Relaxed surfaces of SbBiO3 (P21/c)

Miller indices refer to the conventional cell with roughly a = 5.0 Å, b = 12.6 Å, c = 5.5 Å, beta = 90.5°. A slab's termination, or an adsorbate's site, needn't be the most stable one. Unless it was free, the lattice is the bulk crystal's, which may come from another functional.

A (100) slab (12 Bi, 36 O and 12 Sb atoms), relaxed in r2SCAN:
60
Lattice="5.5683 0 0 0 12.5764 0 0 0 29.0748" pbc="T T F"
Sb 1.075 1.632 7.269
Sb 3.86 4.656 7.269
O 5.014 0.608 7.751
O 2.23 5.68 7.751
O 0.221 3.139 8.206
O 3.005 3.149 8.206
O 2.06 0.738 8.742
O 4.844 5.55 8.742
Bi 3.979 1.503 9.327
Bi 1.194 4.785 9.327
Bi 4.549 7.863 9.596
Bi 1.765 11.001 9.596
O 0.887 7.02 10.255
O 3.671 11.844 10.255
O 2.748 9.291 10.549
O 5.533 9.573 10.549
O 3.635 6.983 11.292
O 0.851 11.881 11.292
Sb 1.882 7.882 11.713
Sb 4.666 10.983 11.713
Sb 0.953 1.573 12.289
Sb 3.737 4.715 12.289
O 4.773 0.668 12.717
O 1.989 5.62 12.717
O 0.075 2.994 13.433
O 2.859 3.295 13.433
O 1.953 0.722 13.751
O 4.737 5.566 13.751
Bi 3.84 1.594 14.395
Bi 1.056 4.694 14.395
Bi 4.535 7.882 14.68
Bi 1.751 10.982 14.68
O 0.854 7.01 15.324
O 3.638 11.854 15.324
O 2.732 9.282 15.642
O 5.516 9.583 15.642
O 3.603 6.956 16.358
O 0.818 11.909 16.358
Sb 1.854 7.861 16.786
Sb 4.638 11.003 16.786
Sb 0.926 1.594 17.362
Sb 3.71 4.694 17.362
O 4.741 0.695 17.783
O 1.957 5.593 17.783
O 0.059 3.003 18.525
O 2.843 3.285 18.525
O 1.921 0.732 18.82
O 4.705 5.556 18.82
Bi 3.826 1.575 19.479
Bi 1.042 4.713 19.479
Bi 4.397 7.791 19.748
Bi 1.613 11.073 19.748
O 0.747 7.026 20.333
O 3.531 11.838 20.333
O 2.586 9.427 20.869
O 5.37 9.438 20.869
O 3.362 6.896 21.324
O 0.577 11.968 21.324
Sb 1.732 7.92 21.806
Sb 4.516 10.944 21.806

A (110) slab (12 Bi, 36 O and 12 Sb atoms), relaxed in r2SCAN:
60
Lattice="5.5683 0 0 -0.023 13.5492 0 0 0 27.0136" pbc="T T F"
Bi 4.574 10.107 7.318
O 4.855 2.232 7.425
Sb 0.932 3.32 7.358
O 0.843 9.052 7.544
Bi 1.741 13.01 8.346
O 1.956 1.976 8.386
Sb 3.762 6.233 8.489
O 3.683 8.698 8.602
O 2.693 11.059 8.555
O 5.426 11.49 8.633
O 0.093 4.326 8.825
O 2.859 4.478 8.946
Bi 3.849 2.518 9.25
Sb 1.85 9.281 9.188
O 2.032 6.922 9.309
O 3.601 0.058 9.353
O 4.743 6.417 10.199
O 0.824 13.195 10.253
Bi 1.081 5.407 10.442
Sb 4.608 12.282 10.356
Bi 4.535 8.21 11.889
Sb 0.96 1.365 11.995
O 4.771 0.353 12.051
O 0.855 7.165 12.181
O 1.957 0.026 13.026
Bi 1.735 11.058 13.048
O 3.613 6.73 13.125
Sb 3.713 4.292 13.156
O 2.726 9.142 13.337
O 5.51 9.447 13.424
O 0.058 2.226 13.589
O 2.843 2.532 13.676
O 1.955 4.944 13.889
Sb 1.855 7.381 13.858
Bi 3.833 0.616 13.965
O 3.612 11.648 13.988
O 4.713 4.508 14.833
Sb 4.608 10.309 15.019
O 0.797 11.321 14.963
Bi 1.034 3.463 15.124
Bi 4.488 6.266 16.572
Sb 0.937 12.941 16.657
O 0.826 5.256 16.815
O 4.721 12.028 16.761
O 3.536 4.751 17.705
O 1.967 11.616 17.661
Sb 3.718 2.393 17.825
Bi 1.72 9.155 17.764
O 2.709 7.196 18.068
O 5.476 7.348 18.189
O 0.142 0.184 18.38
O 1.885 2.976 18.412
O 2.875 0.614 18.459
Sb 1.807 5.44 18.525
O 3.613 9.697 18.627
Bi 3.805 12.213 18.667
O 4.725 2.622 19.47
O 0.713 9.441 19.588
Bi 0.995 1.566 19.696
Sb 4.636 8.354 19.656
